Relaxed surfaces of SbBiCu2Se2S2 (Pmn21)

Miller indices refer to the conventional cell with roughly a = 3.9 Å, b = 6.3 Å, c = 14.8 Å. A slab's termination, or an adsorbate's site, needn't be the most stable one. Unless it was free, the lattice is the bulk crystal's, which may come from another functional.

A (001) slab (2 Bi, 4 Cu, 4 S, 2 Sb and 4 Se atoms), relaxed in r2SCAN+D4 with the first 8 atoms held:
16
Lattice="3.9453 0 0 0 6.2525 0 0 0 27.0303" pbc="T T F"
Sb 0 6.12 10.819
Se 0 2.402 11.358
S 1.973 5.519 12.44
Cu 1.973 3.269 12.513
Cu 1.973 0.123 14.518
S 1.973 2.381 14.581
Se 0 5.621 15.755
Bi 0 2.982 16.289
S 0 3.74 7.177
Cu 0 5.827 7.833
Se 1.973 0.678 8.368
Bi 1.973 3.316 8.896
Sb 1.973 0.174 18.187
Se 1.973 3.914 18.833
Cu 0 2.784 19.296
S 0 0.658 19.8

A (100) slab (6 Bi, 12 Cu, 12 S, 6 Sb and 12 Se atoms), relaxed in r2SCAN+D4 with the first 16 atoms held:
48
Lattice="6.2525 0 0 0 14.5751 0 0 0 24.3231" pbc="T T F"
S 5.519 2.543 11.175
Cu 3.269 2.615 11.175
Cu 0.123 4.62 11.175
S 2.381 4.684 11.175
Sb 0.132 8.209 11.175
Se 3.85 8.748 11.175
Se 0.632 13.144 11.175
Bi 3.27 13.679 11.175
Sb 6.12 0.922 13.148
Se 2.402 1.46 13.148
Se 5.621 5.857 13.148
Bi 2.982 6.391 13.148
S 0.733 9.83 13.148
Cu 2.984 9.903 13.148
Cu 6.13 11.907 13.148
S 3.872 11.971 13.148
S 2.436 4.879 7.041
Se 3.715 8.763 7.185
Se 0.469 13.152 7.179
S 5.436 2.527 7.35
Bi 2.961 13.802 7.401
Sb 6.115 8.153 7.487
Cu 0.487 4.237 7.773
Cu 3.352 3.065 7.87
Bi 2.871 6.408 9.021
Sb 5.914 0.906 9.081
Se 2.319 1.375 9.148
Se 5.624 5.961 9.085
S 0.668 9.839 9.244
Cu 2.948 9.899 9.18
Cu 6.073 11.943 9.166
S 3.79 12.008 9.161
Cu 3.304 2.612 15.143
S 5.584 2.551 15.079
Cu 0.18 4.656 15.158
S 2.463 4.72 15.162
Sb 0.339 8.194 15.242
Se 3.934 8.662 15.175
Se 0.629 13.248 15.238
Bi 3.382 13.696 15.302
Cu 2.9 10.353 16.453
Cu 5.765 11.525 16.55
Sb 0.137 0.865 16.836
Bi 3.292 6.514 16.922
S 0.817 9.814 16.973
Se 2.537 1.475 17.138
Se 5.784 5.865 17.144
S 3.817 12.166 17.282

A (001) slab (2 Bi, 4 Cu, 4 S, 2 Sb and 4 Se atoms), relaxed in r2SCAN+D4 with the first 8 atoms held:
16
Lattice="3.9453 0 0 0 6.2525 0 0 0 27.2171" pbc="T T F"
Cu 1.973 0.123 10.928
S 1.973 2.381 10.992
Se 0 5.621 12.165
Bi 0 2.982 12.7
Sb 1.973 0.132 14.518
Se 1.973 3.85 15.056
S 0 0.733 16.139
Cu 0 2.984 16.211
Sb 0 6.188 7.404
Se 0 2.408 7.719
Cu 1.973 3.159 8.878
S 1.973 5.43 8.9
S 0 3.956 18.238
Cu 0 6.228 18.262
Se 1.973 0.639 19.474
Bi 1.973 3.202 19.831

A (105) slab (10 Bi, 20 Cu, 20 S, 10 Sb and 20 Se atoms), relaxed in r2SCAN+D4 with the first 26 atoms held:
80
Lattice="6.2525 0 0 0 24.5267 0 0 0 24.9909" pbc="T T F"
Cu 2.984 5.885 10.484
Cu 3.269 18.148 10.484
Se 3.85 3.612 10.727
Se 2.402 15.875 10.727
Se 0.632 9.398 11.919
Se 5.621 21.661 11.919
S 3.872 7.114 12.148
Cu 6.13 7.076 12.096
Cu 0.123 19.339 12.096
S 2.381 19.377 12.148
Bi 3.27 9.715 12.349
Bi 2.982 21.979 12.349
Sb 0.132 0.119 12.639
Sb 6.12 12.382 12.639
S 0.733 2.669 12.77
Cu 2.984 2.712 12.828
S 5.519 14.932 12.77
Cu 3.269 14.975 12.828
Se 3.85 0.439 13.072
Se 2.402 12.702 13.072
Se 0.632 6.225 14.263
Se 5.621 18.488 14.263
Cu 6.13 3.903 14.441
Cu 0.123 16.166 14.441
S 3.872 3.941 14.492
S 2.381 16.204 14.492
Se 5.664 3.448 7.043
Se 0.588 15.712 7.043
S 2.472 1.15 7.532
S 3.781 13.413 7.532
Bi 3.21 3.699 7.889
Bi 3.043 15.962 7.889
Sb 0.181 6.669 8.023
S 0.649 9.017 7.979
Sb 6.072 18.933 8.023
S 5.603 21.28 7.979
Cu 0.363 1.606 8.105
Cu 5.89 13.87 8.105
Se 3.858 6.698 8.306
Se 2.395 18.961 8.306
Cu 2.707 8.701 8.638
Cu 3.545 20.964 8.638
Se 5.633 0.17 9.684
Cu 6.095 10.095 9.741
Se 0.619 12.433 9.684
Cu 0.158 22.359 9.741
S 3.855 10.189 9.777
S 2.398 22.453 9.777
Bi 2.965 0.501 9.992
Bi 3.288 12.765 9.992
Sb 0.187 3.3 10.297
Sb 6.065 15.564 10.297
S 0.755 5.84 10.477
S 5.498 18.103 10.477
Bi 3.316 6.537 14.696
Bi 2.937 18.801 14.696
Sb 6.086 9.405 14.962
Sb 0.167 21.668 14.962
S 5.51 11.891 15.169
Cu 3.257 12.001 15.245
S 0.743 24.154 15.169
Cu 2.995 24.264 15.245
Se 2.392 9.671 15.368
Se 3.861 21.934 15.368
Cu 5.804 1.051 16.354
Cu 0.449 13.314 16.354
Se 0.625 3.124 16.649
Se 5.627 15.387 16.649
Bi 3.278 3.173 17.021
Sb 0.037 6.201 16.996
Cu 3.4 8.295 16.986
Bi 2.974 15.436 17.021
Sb 6.215 18.464 16.996
Cu 2.852 20.559 16.986
S 3.769 0.715 17.088
S 2.484 12.979 17.088
S 5.568 8.662 17.323
S 0.684 20.925 17.323
Se 2.389 6.399 17.897
Se 3.863 18.663 17.897

A (103) slab (8 Bi, 16 Cu, 16 S, 8 Sb and 16 Se atoms), relaxed in r2SCAN+D4 with the first 32 atoms held:
64
Lattice="6.2525 0 0 0 18.7755 0 0 0 24.9974" pbc="T T F"
S 0.733 5.144 10.293
Cu 2.984 5.2 10.338
S 5.519 14.532 10.293
Cu 3.269 14.588 10.338
Sb 0.132 2.642 10.802
Sb 6.12 12.03 10.802
Se 0.632 8.96 10.85
Se 5.621 18.348 10.85
Se 3.85 3.06 11.142
Se 2.402 12.448 11.142
Bi 3.27 9.375 11.187
Bi 2.982 18.763 11.187
S 3.872 6.806 11.642
Cu 6.13 6.757 11.602
Cu 0.123 16.144 11.602
S 2.381 16.194 11.642
S 0.733 2.657 13.355
Cu 2.984 2.713 13.401
S 5.519 12.045 13.355
Cu 3.269 12.101 13.401
Sb 0.132 0.155 13.865
Se 0.632 6.473 13.913
Sb 6.12 9.543 13.865
Se 5.621 15.861 13.913
Se 3.85 0.573 14.204
Bi 3.27 6.888 14.25
Se 2.402 9.961 14.204
Bi 2.982 16.276 14.25
S 3.872 4.319 14.705
Cu 6.13 4.27 14.665
Cu 0.123 13.657 14.665
S 2.381 13.707 14.705
S 0.635 7.699 7.209
S 5.618 17.087 7.209
Sb 0.17 5.42 7.745
Sb 6.082 14.807 7.745
Se 5.735 2.104 7.855
Cu 2.702 7.63 7.921
Se 0.518 11.492 7.855
Cu 3.551 17.018 7.921
Se 3.841 5.562 8.016
Se 2.411 14.95 8.016
Bi 3.23 2.613 8.336
Bi 3.022 12 8.336
Cu 6.094 9.284 8.565
S 3.842 9.374 8.618
Cu 0.158 18.671 8.565
S 2.411 18.761 8.618
S 0.714 0.124 16.332
S 5.538 9.512 16.332
Cu 2.975 0.186 16.465
Cu 3.277 9.574 16.465
Sb 0.102 6.924 16.628
Sb 6.15 16.312 16.628
Se 0.62 3.95 17.001
Se 5.633 13.338 17.001
Cu 5.795 1.826 17.115
Cu 0.458 11.213 17.115
Se 2.484 7.393 17.242
Se 3.768 16.78 17.242
Bi 3.289 4.103 17.326
Bi 2.963 13.49 17.326
S 3.754 1.714 17.909
S 2.499 11.102 17.909

A (012) slab (6 Bi, 12 Cu, 12 S, 6 Sb and 12 Se atoms), relaxed in r2SCAN+D4 with the first 18 atoms held:
48
Lattice="3.9453 0 0 0 19.2044 0 0 0 28.1573" pbc="T T F"
Se 0 3.286 11.437
Se 1.973 19.144 11.975
Cu 0 17.703 12.07
Cu 1.973 8.286 12.286
Se 1.973 13.711 12.395
S 1.973 6.138 12.959
Sb 0 11.428 13.347
Sb 1.973 1.998 13.548
S 1.973 9.807 13.947
S 0 16.711 14.09
Bi 0 5.234 14.527
Bi 1.973 15.024 14.746
S 0 1.159 15.06
Se 0 12.67 15.622
Cu 0 18.23 15.762
Cu 1.973 8.788 15.949
Se 0 7.358 16.182
Se 1.973 4.011 16.721
Se 1.973 15.203 7.116
Se 1.973 9.6 7.72
Cu 0 14.145 7.82
S 1.973 1.96 8.12
Sb 0 7.602 8.433
Cu 1.973 4.016 8.62
Sb 1.973 17.015 8.849
S 1.973 6.006 9.317
S 0 12.582 9.32
Bi 0 1.155 9.74
Bi 1.973 10.879 10.024
S 0 16.288 10.367
Se 0 8.616 10.871
Cu 0 14.121 10.981
Cu 1.973 4.732 11.19
Cu 0 2.541 16.854
Cu 1.973 12.336 17.045
Se 1.973 17.754 17.121
S 1.973 10.178 17.684
Sb 0 15.52 18.045
Sb 1.973 6.112 18.302
S 1.973 13.902 18.676
S 0 1.271 18.761
Bi 0 9.427 19.304
Cu 0 3.265 19.438
Bi 1.973 18.777 19.615
S 0 5.343 19.839
Cu 1.973 12.39 20.238
Se 0 16.647 20.317
Se 0 11.391 21.025

A (102) slab (6 Bi, 12 Cu, 12 S, 6 Sb and 12 Se atoms), relaxed in r2SCAN+D4 with the first 18 atoms held:
48
Lattice="6.2525 0 0 0 16.5739 0 0 0 24.51" pbc="T T F"
Se 3.85 6.754 10.341
Se 5.621 3.272 10.699
S 5.519 15.993 10.856
Cu 3.269 16.056 10.891
Bi 2.982 3.742 10.954
Cu 0.123 1.245 11.845
Sb 6.12 13.628 11.819
S 2.381 1.301 11.876
Se 2.402 14.102 12.076
Se 0.632 10.62 12.434
S 0.733 6.767 12.591
Cu 2.984 6.83 12.626
Bi 3.27 11.09 12.689
Sb 0.132 4.402 13.554
S 3.872 8.649 13.61
Cu 6.13 8.593 13.58
Se 3.85 4.876 13.811
Se 5.621 1.394 14.169
Se 5.749 5.317 7.258
S 5.631 1.384 7.371
Bi 3.247 5.778 7.738
Cu 3.553 1.521 8.049
Sb 6.108 15.812 8.314
Cu 0.115 3.246 8.357
S 2.385 3.349 8.356
Se 2.433 16.044 8.527
Se 0.563 12.503 8.946
S 0.702 8.598 9.064
Bi 3.028 13.195 9.409
Sb 0.242 6.374 9.94
Cu 2.72 8.812 9.858
Cu 6.127 10.446 9.956
S 3.884 10.634 10.161
S 5.55 14.061 14.235
Cu 3.301 14.206 14.454
Bi 2.88 1.696 14.576
Cu 0.451 15.887 14.662
Sb 0.136 11.483 15.006
Se 2.5 12.16 15.539
S 2.459 15.963 15.524
S 0.737 4.815 16.044
Se 0.622 8.693 15.951
Cu 3.014 4.886 16.131
Bi 3.296 8.928 16.218
Cu 5.778 6.607 16.458
Sb 6.117 2.48 16.705
S 3.735 6.689 17.245
Se 3.734 2.863 17.279
